Relaxed point defects in Ba4GaON3 (Pbca)

Each is one defect in a periodic cell, named by the atoms that it adds and removes. Nearby atoms may have rearranged, and its site needn't be the most stable one. Unless it was free, the lattice is the bulk crystal's, which may come from another functional.

Ba in place of one O atom (Ba65Ga16N48O15, charge -2), relaxed in r2SCAN:
144
Lattice="-7.8764 0 7.8645 7.8764 0 7.8645 0 24.7194 0" pbc="T T T"
N -0.404 21.448 1.032
Ba -0.149 1.596 1.296
Ba -1.108 10.86 1.287
Ba 0.501 18.741 1.801
Ba -0.485 6.459 2.124
Ba 1.333 22.951 2.133
Ba -0.029 13.892 2.687
N -1.255 3.311 2.852
N 0.446 9.205 2.883
Ga -1.517 16.574 3.75
O -2.428 24.295 3.69
O -2.003 11.65 3.758
Ba 2.57 16.034 3.806
N -1.433 18.458 3.838
Ba 1.389 3.658 3.949
Ga -2.476 4.293 3.919
N -2.541 6.176 3.935
N 2.375 18.616 3.947
Ga 2.352 20.51 3.935
N 1.471 6.253 4.018
O 2.102 13.126 4.044
Ga 1.532 8.135 4.06
Ba -1.322 21.143 4.1
Ba -2.518 8.755 4.153
Ba 2.019 0.218 4.363
N -0.479 15.502 4.976
N 1.309 21.702 5.008
Ba 4.229 22.834 4.951
Ba 0.07 10.854 5.132
Ba -2.76 13.827 5.138
Ba 5.01 13.786 5.108
Ba -4.129 23.129 5.103
N -3.528 3.271 5.156
N 4.437 3.313 5.171
N 2.706 9.163 5.152
Ba -1.435 1.524 5.327
Ba 0.45 18.127 5.78
Ba -4.449 5.909 5.886
Ba 3.476 5.969 5.873
Ba -3.435 18.158 5.872
Ba 4.42 18.717 5.896
Ba -0.494 5.995 6.027
Ba 1.117 13.89 6.585
N -2.598 21.52 6.599
Ba -5.13 1.496 6.717
N -1.245 9.21 6.692
N 6.661 9.198 6.7
Ba -3.9 10.893 6.708
Ba 4.036 10.864 6.72
N -4.374 15.421 6.704
N 3.485 15.433 6.719
Ba 0.054 23.287 6.805
N 0.331 3.35 6.867
N 5.008 21.319 6.878
Ba 3.009 1.581 6.987
Ba -5.264 20.885 7.432
O -5.531 23.633 7.512
O 5.878 12.968 7.613
Ba -6.427 8.702 7.722
Ba 1.431 8.794 7.712
O -1.891 13.105 7.693
N 6.46 18.519 7.736
Ga -1.451 20.482 7.719
O -2.164 0.835 7.842
Ga -2.445 8.212 7.804
Ga 5.474 8.206 7.812
N -5.36 18.34 7.809
N -1.493 18.605 7.768
Ga 6.388 20.414 7.762
O 5.565 0.875 7.901
N -6.484 6.147 7.948
N 1.458 6.256 7.92
N -2.499 6.352 7.859
N 5.399 6.35 7.896
Ba 6.285 15.988 7.877
Ga -5.45 16.489 7.89
Ga 2.495 16.563 7.872
N 2.521 18.437 7.869
Ba 2.354 21.057 7.856
Ba -2.474 3.749 8.021
Ga 1.483 4.367 8.008
Ba -1.627 15.905 7.992
Ga -6.397 4.25 8.052
O -6.013 11.687 8.078
O 1.951 11.748 8.079
Ba 5.346 3.797 8.162
O 1.844 24.371 8.474
N -0.353 21.532 8.885
Ba -2.968 23.252 8.893
Ba 0.082 1.643 9.004
N -3.497 9.315 8.969
N 4.406 9.297 8.983
Ba 3.849 13.806 9.007
N -6.634 15.498 8.99
N 1.191 15.616 8.956
N -5.102 3.396 9.139
N 2.696 3.428 9.137
Ba -1.151 10.872 9.149
Ba -4.112 13.779 9.076
Ba 5.049 23.185 9.108
Ba 0.495 18.32 9.661
Ba -4.447 6.322 9.798
Ba 3.424 6.538 9.802
Ba -3.524 18.785 9.849
Ba 4.462 18.884 9.852
Ba -0.471 6.48 9.969
N -4.372 21.365 10.475
Ba -3.594 1.776 10.583
Ba -5.106 10.81 10.563
Ba 2.787 10.86 10.571
Ba -0.07 13.867 10.553
N -2.754 15.492 10.563
N 5.155 15.556 10.556
N 3.463 21.495 10.608
Ba 3.944 1.533 10.66
N -1.168 3.337 10.704
N 0.467 9.246 10.725
Ba 1.095 23.393 10.701
Ba -1.175 20.969 11.405
O -2.004 11.659 11.594
Ba 2.578 15.913 11.588
Ba 1.426 3.645 11.715
Ga -1.614 16.501 11.716
N -1.515 18.361 11.69
N 2.494 18.524 11.734
Ga 2.384 20.406 11.731
Ga -2.389 4.333 11.793
N -2.48 6.217 11.795
N 1.426 6.307 11.93
O 2.07 13.117 11.91
Ga 1.495 8.177 11.955
Ba -2.505 8.749 11.989
O -1.297 23.699 11.955
O 1.907 0.789 12.139
N -0.479 15.423 12.827
N 1.175 21.292 12.901
N 2.698 9.202 13.025
Ba 0.052 10.873 13.024
Ba -1.26 1.536 13.225
Ba 0.449 18.243 13.59
Ba -0.493 5.869 13.909
Ba -0.042 23.061 14.292
Ba 1.117 13.872 14.413
N 0.408 3.162 14.741

Ba in place of one O atom (Ba65Ga16N48O15, charge +3, atomic moments summing to 0.3 μB), loosely relaxed in r2SCAN:
144
Lattice="-7.8764 0 7.8645 7.8764 0 7.8645 0 24.7194 0" pbc="T T T"
Ba -0.044 1.488 1.038
Ba -1.127 10.885 1.199
N 1.175 15.573 1.224
N -0.439 21.452 1.27
Ba -0.567 7.037 2.014
Ba 0.484 18.689 1.964
Ba 1.514 4.507 2.726
Ba -0.045 13.846 2.747
N 0.526 9.476 2.846
Ba 1.121 23.059 2.781
N -0.927 3.125 2.996
N -2.48 5.988 3.698
Ba 2.563 15.926 3.724
Ga -2.335 4.123 3.807
O -2.219 11.507 3.854
Ga -1.543 16.481 3.855
N -1.431 18.333 3.929
N 2.587 18.525 4.025
N 1.304 6.585 4.076
Ga 1.555 8.41 4.054
O 2.063 13.099 4.097
Ga 2.444 20.383 4.098
O -1.682 23.842 4.193
Ba -2.474 8.757 4.258
Ba -1.426 20.851 4.301
N 3.857 3.101 4.693
Ba 1.31 2.226 4.817
N -3.624 3.125 4.875
N -0.482 15.385 5.017
N -5.057 9.128 5.131
N 2.874 9.295 5.071
Ba 0.02 11.045 5.105
Ba 4.011 23.085 5.116
O 1.948 24.643 5.134
Ba -2.848 13.867 5.183
Ba 5.108 13.855 5.224
N 1.194 21.264 5.217
Ba -3.925 23.072 5.346
Ba -1.728 1.43 5.562
Ba -4.359 5.806 5.688
Ba 3.41 5.831 5.728
Ba 0.53 18.053 5.84
Ba -0.448 5.816 5.926
Ba -3.447 18.142 6.07
Ba 4.42 18.086 6.05
Ba -5.293 1.53 6.449
Ba 0.075 23.225 6.378
N -1.056 9.205 6.638
Ba 1.15 13.901 6.626
Ba -3.833 10.972 6.676
Ba 3.959 10.999 6.717
N -4.422 15.476 6.817
N 3.468 15.469 6.826
N -2.749 21.401 6.838
N 5.165 21.463 6.895
Ba 3.544 1.37 6.967
N 0.237 3.014 7.006
Ba 1.53 8.689 7.508
O 5.832 0.583 7.637
Ga -6.42 4.224 7.627
Ga 5.394 8.223 7.64
Ba -6.343 8.762 7.566
N 5.249 6.348 7.693
N -2.55 6.428 7.662
Ga -2.327 8.28 7.667
O -1.919 13.029 7.66
O 5.943 13.085 7.746
Ba 2.449 20.931 7.695
N -1.319 18.587 7.797
N 6.502 18.555 7.81
Ga -1.379 20.457 7.774
Ba -5.457 20.937 7.796
O -6.052 11.536 7.906
Ga 6.392 20.41 7.889
O -2.392 0.725 8
Ga 1.52 4.083 7.986
N 1.378 5.952 7.968
O 1.807 11.566 8.015
N -5.327 18.409 8.018
N 2.561 18.403 8.015
Ba -2.426 3.878 8.141
Ba 6.36 15.946 8.14
Ba -1.407 15.994 8.115
Ga -5.434 16.539 8.052
Ga 2.443 16.535 8.055
N -6.629 6.008 8.176
Ba 5.588 3.97 8.327
O -6.169 24.336 8.344
N -5.111 3.187 8.574
N -3.336 9.336 8.921
N 4.42 9.258 8.9
N 2.87 3.139 8.95
Ba -3.935 13.854 9.038
N -0.294 21.532 8.953
Ba -0.071 1.368 9.122
Ba -0.959 10.89 9.054
Ba 3.825 13.822 9.115
N 1.203 15.549 9.097
Ba -2.597 22.969 9.265
Ba 5.206 23.014 9.451
Ba 3.432 6.619 9.719
Ba -4.263 6.903 9.662
Ba 0.502 18.827 9.826
Ba -0.443 6.707 9.887
Ba -3.966 1.389 10.036
Ba -3.401 18.867 9.965
Ba 4.412 18.861 10.005
Ba -5.04 10.965 10.512
Ba 3.786 1.451 10.642
N -1.462 3.008 10.59
Ba 2.875 10.823 10.555
N -2.706 15.526 10.6
N 5.096 15.524 10.637
N 0.528 9.238 10.731
Ba -0.06 13.814 10.655
N -4.412 21.513 10.771
Ba 0.996 23.101 10.856
N 3.596 21.551 10.968
Ba 1.279 3.763 11.493
Ga -2.668 4.098 11.588
N -2.574 5.981 11.584
Ba 2.479 15.993 11.612
O -1.955 11.617 11.693
Ga -1.501 16.502 11.695
O -1.574 23.716 11.747
O 1.504 0.931 11.778
N -1.384 18.358 11.785
N 1.413 6.314 11.883
Ga 1.563 8.183 11.935
N 2.505 18.601 11.948
Ba -2.426 8.911 12.007
O 2.034 13.032 11.994
Ga 2.452 20.462 12.072
Ba -1.39 20.864 12.31
Ba -1.087 1.413 12.808
N -0.475 15.413 12.901
Ba 0.188 10.933 13
N 1.238 21.487 13.142
Ba -0.559 6.064 13.768
Ba 0.498 18.002 13.759
N 0.318 3.234 14.361
N -1.091 9.086 14.539
Ba 1.133 13.884 14.521
Ba -0.182 23.182 14.689

Ba in place of one N atom (Ba65Ga16N47O16, charge +1), loosely relaxed in r2SCAN:
144
Lattice="-7.8764 0 7.8645 7.8764 0 7.8645 0 24.7194 0" pbc="T T T"
N -0.427 21.491 0.92
Ba 0.239 1.471 1.009
N 1.157 15.548 1.183
Ba -1.125 10.826 1.316
Ba 0.448 18.896 1.823
Ba -0.468 6.7 2.109
Ba 1.282 22.961 2.373
N -1.09 3.145 2.654
Ba -0.077 13.834 2.717
N 0.489 9.329 2.951
Ba 1.445 3.901 3.629
O -2.142 23.85 3.604
Ba 2.421 15.991 3.681
O 1.888 0.436 3.789
Ga -1.507 16.581 3.764
N -1.427 18.454 3.797
Ga -2.181 4.147 3.856
O -2.215 11.563 3.893
N -2.318 6.025 4.012
N 1.435 6.406 4.039
Ba -2.693 8.679 4.009
N 2.523 18.581 4.009
Ga 2.435 20.443 4.006
O 2.024 13.16 4.085
Ba -1.506 21.104 4.112
Ba -0.546 0.885 4.249
Ga 1.534 8.279 4.164
N -3.485 3.106 4.882
N -0.481 15.523 5.001
N 1.211 21.475 5.024
Ba 5.036 13.927 5.143
Ba -4.146 23.211 5.11
N 2.807 9.198 5.21
N -5.118 9.293 5.174
Ba -0.028 10.877 5.204
Ba -2.78 13.958 5.176
Ba 3.713 23.225 5.162
N 4.314 3.09 5.288
Ba 0.438 18.235 5.764
Ba -4.311 5.742 5.884
Ba 3.367 5.822 5.932
Ba -3.473 18.051 5.935
Ba 4.395 18.06 5.945
Ba -0.487 6.465 6.113
Ba -5.074 1.62 6.627
Ba -3.777 11.017 6.644
Ba 1.106 13.862 6.588
N 5.118 21.409 6.569
N -2.757 21.54 6.611
O 0.08 1.011 6.731
Ba -1.55 2.772 6.736
Ba 4.136 10.977 6.687
Ba 2.691 1.481 6.841
N 6.692 9.106 6.766
N -1.182 9.211 6.772
N -4.44 15.429 6.776
N 3.437 15.439 6.78
Ba 0.052 23.167 6.77
Ba -5.368 20.917 7.478
Ba 2.587 20.917 7.53
O 5.953 0.666 7.67
Ba -6.304 8.939 7.659
O 5.995 13.033 7.674
O -1.847 13.096 7.72
Ga 6.317 20.424 7.663
Ga -1.584 20.518 7.707
N 5.344 6.273 7.783
Ga 5.394 8.146 7.847
Ga -2.478 8.296 7.801
N 6.394 18.556 7.778
N -1.469 18.651 7.758
O -5.832 23.998 7.779
Ba 5.602 3.582 7.887
N -2.619 6.439 7.862
Ga -5.509 16.519 7.948
N -5.399 18.379 7.86
N 2.476 18.371 7.893
Ga -6.41 4.329 8.027
N -6.409 6.2 8.032
Ba 1.794 8.842 7.967
O -5.958 11.675 8.048
Ga 2.365 16.521 7.964
O 2.411 23.699 7.978
Ga 1.22 4.33 8.128
N 1.487 6.227 8.108
O 2.111 11.782 8.127
Ba -1.431 16.031 8.074
Ba 6.412 15.993 8.103
N -3.498 9.386 8.986
Ba -4.038 13.855 8.991
Ba 3.853 13.866 8.968
N 1.153 15.536 9.045
N -0.564 21.567 8.98
Ba 4.978 23.186 8.993
N -5.299 3.218 9.096
N 2.581 3.256 9.052
N 4.458 9.25 9.075
Ba -2.808 4.282 9.185
Ba -1.156 10.845 9.191
Ba -2.86 23.097 9.196
Ba 0.204 1.52 9.517
Ba 0.455 18.942 9.695
Ba 3.497 5.845 9.813
Ba -4.541 6.963 9.846
Ba -3.5 18.775 9.864
Ba 4.386 18.804 9.895
Ba -0.387 6.752 10.007
Ba 1.224 23.019 10.42
Ba -0.109 13.849 10.548
Ba 3.968 1.572 10.629
N -2.77 15.567 10.565
N 5.112 15.569 10.62
N -4.406 21.446 10.581
N 3.433 21.439 10.633
Ba -5.026 10.966 10.669
Ba 2.898 11.031 10.684
Ba -3.868 1.485 10.763
N 0.49 9.317 10.776
N -1.17 3.133 11.04
Ba 2.428 15.961 11.55
N -2.63 5.943 11.622
Ga -1.532 16.565 11.611
N -1.435 18.435 11.644
O -2.168 24.083 11.596
O 1.676 0.788 11.756
O -2.232 11.502 11.789
Ba 1.294 3.758 11.936
N 1.553 6.396 11.89
Ga 1.651 8.26 11.901
N 2.508 18.535 11.885
Ga 2.42 20.405 11.88
O 1.881 13.056 12.013
Ba -1.543 21.017 11.954
Ga -2.363 4.147 12.141
Ba -2.539 8.693 12.156
N -0.524 15.5 12.848
N 1.174 21.428 12.886
Ba 0.028 10.897 12.984
Ba -1.077 1.314 13.063
Ba 0.421 18.157 13.622
Ba -0.401 6.283 13.96
Ba 1.048 13.856 14.476
Ba -0.111 23.09 14.48
N 0.475 3.277 14.616

Ba in place of one N atom (Ba65Ga16N47O16, charge +3), loosely relaxed in r2SCAN:
144
Lattice="-7.8764 0 7.8645 7.8764 0 7.8645 0 24.7194 0" pbc="T T T"
Ba 0.204 1.365 1.057
N -0.481 21.588 1.063
N 1.202 15.652 1.233
Ba 0.475 18.921 1.897
Ba -0.427 6.451 2.031
N -0.976 3.142 2.59
Ba 0.034 13.867 2.669
Ba 1.105 23.159 2.689
N -2.787 15.568 2.802
N 0.198 9.236 3.163
Ba 1.555 3.587 3.595
Ga -2.217 4.035 3.643
N -2.385 5.914 3.741
Ba 2.517 16.059 3.721
Ga -1.521 16.565 3.815
O -1.862 23.936 3.765
N 1.497 6.315 3.941
N -1.429 18.429 3.857
O 1.871 0.787 3.997
N 2.506 18.63 4.02
Ga 1.543 8.195 4.07
O -2.404 11.481 4.065
Ga 2.401 20.5 4.069
O 1.922 12.922 4.226
Ba -1.425 21.032 4.181
Ba -2.412 8.542 4.322
N -3.276 2.949 4.832
N 4.485 3.111 4.94
N -0.44 15.476 4.98
Ba -0.96 1.403 5.069
N 2.833 9.161 5.085
N 1.179 21.503 5.119
Ba -3.96 23.191 5.12
Ba 3.843 23.194 5.133
Ba 0.034 10.95 5.185
Ba -2.73 13.975 5.256
Ba 5.108 14.005 5.42
Ba -4.143 5.308 5.601
Ba 3.501 5.728 5.777
Ba 0.464 18.143 5.818
Ba -0.366 5.718 5.957
Ba -3.472 18.246 5.991
Ba 4.387 18.219 6.03
Ba -5.023 1.464 6.521
Ba 2.88 1.496 6.523
Ba -3.872 10.906 6.489
Ba 1.062 13.947 6.646
N 0.6 3.14 6.691
N -2.762 21.48 6.663
N 5.101 21.482 6.686
Ba -0.116 23.215 6.7
Ba -6.097 7.64 6.798
N -1.31 9.176 6.819
Ba 3.94 10.953 6.754
N -4.439 15.571 6.764
N 3.449 15.525 6.894
O -1.886 0.669 7.649
O 5.875 0.725 7.648
N -2.596 6.207 7.62
Ba 1.54 8.633 7.57
Ba -5.428 21.099 7.635
Ba 2.431 21.067 7.632
N 5.489 6.252 7.695
Ga -2.613 8.094 7.689
O -1.785 13.16 7.741
Ga -1.528 20.504 7.732
Ga 6.338 20.501 7.746
Ga 5.649 8.128 7.774
N -1.419 18.642 7.786
N 6.427 18.634 7.833
Ga -6.292 4.149 7.929
Ga 1.612 4.16 7.949
O 5.74 12.937 7.919
N -5.373 18.502 7.947
Ba -2.345 3.459 8.05
N 1.486 6.037 7.951
O 1.565 11.45 7.953
Ga -5.467 16.643 8.008
N 2.483 18.485 7.974
O -5.846 24.024 7.976
O 1.987 24.071 8.015
Ba 5.467 3.496 8.064
O -5.695 12.124 8.066
Ga 2.387 16.622 8.06
Ba -1.495 16.104 8.19
Ba 6.391 16.099 8.197
N -4.085 8.97 8.569
N 4.359 9.13 8.827
Ba -6.541 9.941 8.775
N -4.979 3.111 8.885
Ba -0.934 10.863 8.883
N -0.501 21.592 8.939
Ba 0.236 1.386 8.985
N 2.865 3.191 8.991
Ba -4.005 13.911 8.953
N 1.159 15.628 9.135
Ba 5.078 23.147 9.122
Ba -2.813 23.158 9.115
Ba 3.743 13.947 9.185
Ba 6.18 10.866 9.514
Ba -4.383 6.359 9.74
Ba 3.57 6.478 9.663
Ba -0.47 6.43 9.811
Ba 0.445 18.949 9.766
Ba -3.492 18.964 9.933
Ba 4.389 18.968 9.942
Ba 4.017 1.355 10.541
N -1.09 3.241 10.529
Ba -3.848 1.364 10.566
Ba 2.678 10.84 10.569
Ba -0.186 13.925 10.598
Ba 1.114 23.166 10.55
N 0.27 9.162 10.658
N -2.76 15.591 10.68
N -4.437 21.582 10.724
N 3.443 21.605 10.728
Ba -4.509 11.078 11.099
Ba 1.479 3.584 11.44
Ga -2.425 4.135 11.529
N -2.523 6.026 11.609
Ba 2.445 16.131 11.62
O -1.972 24.008 11.599
O 1.784 0.842 11.746
Ga 1.437 8.157 11.732
Ga -1.564 16.629 11.724
N -1.454 18.494 11.73
N 2.494 18.66 11.88
Ga 2.393 20.528 11.931
O 1.729 12.873 11.985
Ba -1.49 21.074 12.027
N 1.394 6.312 12.094
O -2.309 11.464 12.224
Ba -2.252 8.528 12.264
N 2.661 9.19 12.785
Ba -1.06 1.442 12.926
N -0.528 15.583 12.963
N 1.154 21.512 12.978
Ba 0.058 10.93 13.097
Ba -0.588 5.42 13.699
Ba 0.431 18.25 13.703
Ba 1.165 14.035 14.405
N 0.619 3.036 14.524
Ba -0.113 23.207 14.546
N -0.714 9.004 14.869

Ba in place of one N atom (Ba65Ga16N47O16, charge +5), relaxed in r2SCAN:
144
Lattice="-7.8764 0 7.8645 7.8764 0 7.8645 0 24.7194 0" pbc="T T T"
N -0.264 21.575 0.892
Ba -0.942 10.934 0.998
Ba -0.089 1.3 1.207
N 1.195 15.527 1.223
Ba 0.5 18.927 1.859
Ba -0.404 6.778 2.002
Ba 1.181 22.999 2.557
Ba -0.11 13.795 2.827
N -2.665 15.568 2.771
N 0.446 9.304 2.855
N -1.278 2.885 3.023
Ba 1.28 3.862 3.647
O -2.002 23.98 3.606
N -2.397 5.827 3.73
Ba 2.398 15.979 3.682
O -1.944 11.783 3.799
Ga -1.428 16.574 3.814
N -1.328 18.436 3.838
Ba -2.38 9.328 3.883
N 1.396 6.415 3.961
Ga 2.529 20.431 4.001
Ga 1.52 8.288 4.059
O 2.034 13.041 4.147
N 2.635 18.578 4.07
Ga -2.311 3.998 4.192
Ba -1.449 21.01 4.241
O 1.72 0.585 4.461
N 4.231 3.266 4.729
Ba -0.839 1.024 4.924
N 1.314 21.452 5.041
N 2.776 9.239 5.094
N -0.413 15.521 5.063
Ba -4.019 23.136 5.13
Ba 3.818 23.193 5.124
Ba 5.09 13.95 5.186
Ba 0.252 10.982 5.288
Ba -2.688 13.957 5.295
N -3.142 3.167 5.713
Ba 3.456 5.782 5.677
Ba -4.448 6.169 5.685
Ba -0.708 6.577 5.789
Ba 0.53 18.211 5.82
Ba 4.488 17.914 5.959
Ba -3.413 18.008 6.002
Ba -5.38 1.507 6.46
Ba -4.035 11.021 6.544
N 5.347 21.563 6.519
N -1.218 9.166 6.576
Ba 3.991 11.051 6.602
Ba 1.172 13.919 6.654
N -2.65 21.596 6.705
N -4.417 15.415 6.809
N 3.526 15.353 6.881
Ba 0.184 23.111 6.853
Ba 2.624 1.233 7.09
Ba 2.797 20.815 7.388
Ba -0.669 3.393 7.538
Ba -6.379 8.739 7.49
O -0.019 1.003 7.585
N 1.123 5.684 7.584
Ba 1.707 8.649 7.641
Ga 6.478 20.5 7.621
Ba -5.327 20.889 7.596
Ga 5.364 8.238 7.711
Ga -2.526 8.325 7.665
O 6.055 13.083 7.657
N -2.655 6.443 7.797
N 5.127 6.367 7.794
O -6.267 11.45 7.793
O 1.672 11.352 7.795
O -1.825 13.148 7.752
N 6.458 18.643 7.773
N -1.377 18.683 7.789
Ga -1.502 20.539 7.802
Ga -6.743 4.17 7.912
N -6.372 6.001 7.906
N 2.592 18.309 7.917
N -5.342 18.362 7.918
O 2.583 23.525 7.942
O 5.313 1.044 8.03
Ga -5.471 16.501 7.995
Ga 2.464 16.464 8.038
O -5.71 24.079 7.966
Ba 6.512 16.034 8.141
Ba -1.321 16.063 8.113
Ba -3.61 4.097 8.318
Ba 5.481 3.859 8.547
Ga 2.087 4.526 8.465
N -3.578 9.437 8.785
N 4.377 9.348 8.917
Ba -1.126 10.878 8.981
Ba 5.109 23.052 9.044
N -5.859 3.008 9.132
Ba 4.046 13.835 9.134
Ba -3.922 13.903 9.078
N 1.219 15.496 9.098
N -0.474 21.598 9.064
Ba -2.964 23.095 9.152
N 2.799 3.182 9.319
Ba 0.59 18.918 9.712
Ba -0.568 6.599 9.782
Ba -4.452 6.992 9.801
Ba -3.42 18.685 9.9
Ba 4.489 18.747 9.919
Ba 3.692 6.797 10.027
Ba -0.315 0.952 10.195
N -1.352 3.406 10.15
Ba 1.508 22.863 10.348
Ba 2.582 10.887 10.382
Ba -5.099 10.941 10.504
Ba 4.114 1.318 10.647
N 0.407 9.229 10.63
Ba -0.142 13.833 10.606
N -2.725 15.623 10.588
N -4.345 21.499 10.607
Ba -4.323 1.429 10.782
N 3.675 21.373 10.758
Ga -2.483 4.273 11.445
O -2.278 24.505 11.43
N -2.519 6.156 11.572
Ba 2.467 15.919 11.587
Ga -1.438 16.572 11.621
Ba 1.184 3.723 11.672
O -2.115 11.599 11.669
N -1.317 18.434 11.652
N 1.336 6.262 11.754
Ga 1.434 8.165 11.81
O 1.827 0.634 11.903
N 2.592 18.492 11.922
Ba -1.424 20.951 11.913
Ba -2.43 8.875 12.018
O 1.851 12.877 12.007
Ga 2.571 20.346 11.958
N 2.784 9.061 12.826
Ba 0.072 10.965 12.946
N -0.457 15.497 12.859
N 1.346 21.444 12.92
Ba -1.758 1.665 13.503
Ba 0.501 18.136 13.655
Ba -0.631 6.058 13.817
Ba 0.115 23.149 14.345
N 0.109 3.207 14.501
N -1.165 9.067 14.528
Ba 1.075 13.896 14.484

Ba in place of one N atom (Ba65Ga16N47O16, charge +2, atomic moments summing to 0.3 μB), loosely relaxed in r2SCAN:
144
Lattice="-7.8764 0 7.8645 7.8764 0 7.8645 0 24.7194 0" pbc="T T T"
N -0.391 21.498 0.926
Ba 0.234 1.46 1.026
N 1.16 15.551 1.188
Ba -1.133 10.827 1.318
Ba 0.457 18.89 1.83
Ba -0.468 6.695 2.104
Ba 1.286 22.97 2.402
N -1.071 3.12 2.719
Ba -0.074 13.837 2.716
N 0.488 9.324 2.951
Ba 1.451 3.9 3.646
O -2.161 23.857 3.58
Ba 2.424 15.992 3.687
Ga -2.215 4.142 3.838
Ga -1.504 16.581 3.765
N -1.422 18.454 3.798
O 1.902 0.462 3.914
O -2.237 11.534 3.913
N -2.32 6.005 4.019
N 1.429 6.403 4.027
Ba -2.699 8.695 3.992
N 2.53 18.584 4.011
Ga 2.444 20.443 4.006
O 2.016 13.151 4.092
Ba -1.492 21.09 4.102
Ga 1.533 8.281 4.162
Ba -0.571 0.852 4.281
N -3.473 3.084 4.898
N -0.478 15.523 5.003
N 1.225 21.483 5.019
Ba 5.037 13.931 5.148
Ba -4.14 23.177 5.098
N 2.824 9.171 5.207
N -5.116 9.282 5.175
Ba -0.03 10.885 5.202
Ba -2.773 13.962 5.181
Ba 3.742 23.208 5.16
N 4.339 3.093 5.283
Ba 0.443 18.228 5.766
Ba -4.323 5.775 5.883
Ba 3.398 5.883 5.887
Ba -3.468 18.047 5.935
Ba 4.402 18.059 5.949
Ba -0.48 6.531 6.098
Ba -5.146 1.599 6.548
Ba -3.776 11.02 6.642
Ba 1.109 13.865 6.589
N 5.147 21.428 6.579
N -2.74 21.549 6.606
Ba -1.597 2.823 6.747
Ba 4.147 10.976 6.681
O -0.045 0.992 6.793
Ba 2.638 1.458 6.794
N 6.692 9.097 6.772
N -1.154 9.211 6.796
N -4.438 15.427 6.779
N 3.442 15.443 6.783
Ba 0.071 23.138 6.776
Ba -5.37 20.903 7.484
Ba 2.611 20.91 7.53
O 5.963 0.672 7.663
Ba -6.314 8.964 7.654
O 5.983 13.02 7.68
O -1.847 13.092 7.716
Ga 6.339 20.433 7.674
Ga -1.578 20.518 7.707
N 5.346 6.254 7.779
Ga 5.395 8.134 7.845
Ga -2.469 8.304 7.807
N 6.399 18.568 7.785
N -1.467 18.654 7.758
O -5.814 24.02 7.816
Ba 5.578 3.56 7.876
N -2.608 6.442 7.864
N -5.39 18.376 7.865
N 2.481 18.375 7.889
Ga -6.413 4.313 8.017
Ga 1.29 4.313 8.031
N -6.399 6.183 8.029
Ba 1.792 8.872 7.974
O -5.968 11.666 8.044
Ga -5.502 16.517 7.954
Ga 2.368 16.524 7.965
O 2.409 23.736 7.989
N 1.461 6.202 8.095
O 2.105 11.754 8.122
Ba -1.427 16.032 8.074
Ba 6.414 16.002 8.106
N -3.491 9.392 8.985
Ba -4.031 13.859 8.995
Ba 3.853 13.871 8.967
N 1.156 15.542 9.049
N -0.558 21.567 8.984
Ba 4.981 23.181 8.979
N -5.32 3.199 9.105
N 2.547 3.237 9.071
N 4.456 9.214 9.089
Ba -2.889 4.331 9.201
Ba -1.147 10.861 9.186
Ba -2.873 23.082 9.186
Ba 0.216 1.486 9.529
Ba 0.463 18.934 9.694
Ba 3.487 5.873 9.797
Ba -4.561 7.007 9.843
Ba -3.489 18.772 9.868
Ba 4.391 18.793 9.896
Ba -0.389 6.759 9.992
Ba 1.232 22.995 10.42
Ba 3.97 1.549 10.613
Ba -0.116 13.861 10.553
N -2.77 15.573 10.566
N 5.115 15.571 10.618
N 3.433 21.429 10.62
N -4.395 21.457 10.586
Ba -5.028 10.975 10.671
Ba 2.893 11.039 10.687
Ba -3.891 1.467 10.763
N 0.484 9.32 10.778
N -1.175 3.136 10.981
O -2.191 24.133 11.55
N -2.638 5.934 11.588
Ba 2.434 15.958 11.554
Ga -1.532 16.567 11.616
N -1.428 18.437 11.651
O 1.683 0.806 11.78
O -2.244 11.49 11.808
Ba 1.296 3.779 11.892
N 1.55 6.399 11.877
Ga 1.645 8.265 11.898
N 2.507 18.532 11.889
Ga 2.422 20.398 11.877
O 1.863 13.042 12.018
Ba -1.524 21 11.962
Ga -2.35 4.143 12.117
Ba -2.512 8.721 12.129
N -0.527 15.503 12.854
N 1.19 21.439 12.889
Ba 0.032 10.914 12.989
Ba -1.092 1.317 13.059
Ba 0.426 18.146 13.629
Ba -0.394 6.291 13.963
Ba 1.047 13.859 14.48
Ba -0.091 23.09 14.498
N 0.469 3.263 14.605
